Relaxed structures: Ag2Ga with Pb on 4 of 9 Ga sites

The cell and atoms relaxed within their starting symmetry. The learned potential PET-MAD chose the sites of any additives.

The crystal (Ag18Ga5Pb4), relaxed in r2SCAN:
{"group": "Cm", "cell": {"a": 10.269, "b": 14.048, "c": 8.411, "beta": 122.07}, "sites": [["Ag", "2a", 0.0639, 0, 0.4229], ["Ag", "2a", 0.0785, 0, 0.7873], ["Ag", "2a", 0.1876, 0.5, 0.035], ["Ag", "2a", 0.2709, 0.5, 0.4334], ["Ag", "2a", 0.3614, 0, 0.7523], ["Ag", "2a", 0.4427, 0, 0.15], ["Ag", "4b", 0.0767, 0.3394, 0.4157], ["Ag", "4b", 0.1318, 0.3357, 0.7837], ["Ag", "4b", 0.2141, 0.1592, 0.0417], ["Ag", "4b", 0.2734, 0.1561, 0.4525], ["Ag", "4b", 0.3959, 0.3258, 0.6987], ["Ag", "4b", 0.4557, 0.3977, 0.0617], ["Ga", "2a", 0.2175, 0, 0.2252], ["Ga", "2a", 0.2747, 0.5, 0.7512], ["Ga", "2a", 0.4842, 0, 0.5313], ["Ga", "4b", 0.1647, 0.1613, 0.6777], ["Pb", "4b", 0.3585, 0.3255, 0.3123], ["Pb", "4b", 0.4884, 0.1836, 0.0119]]}
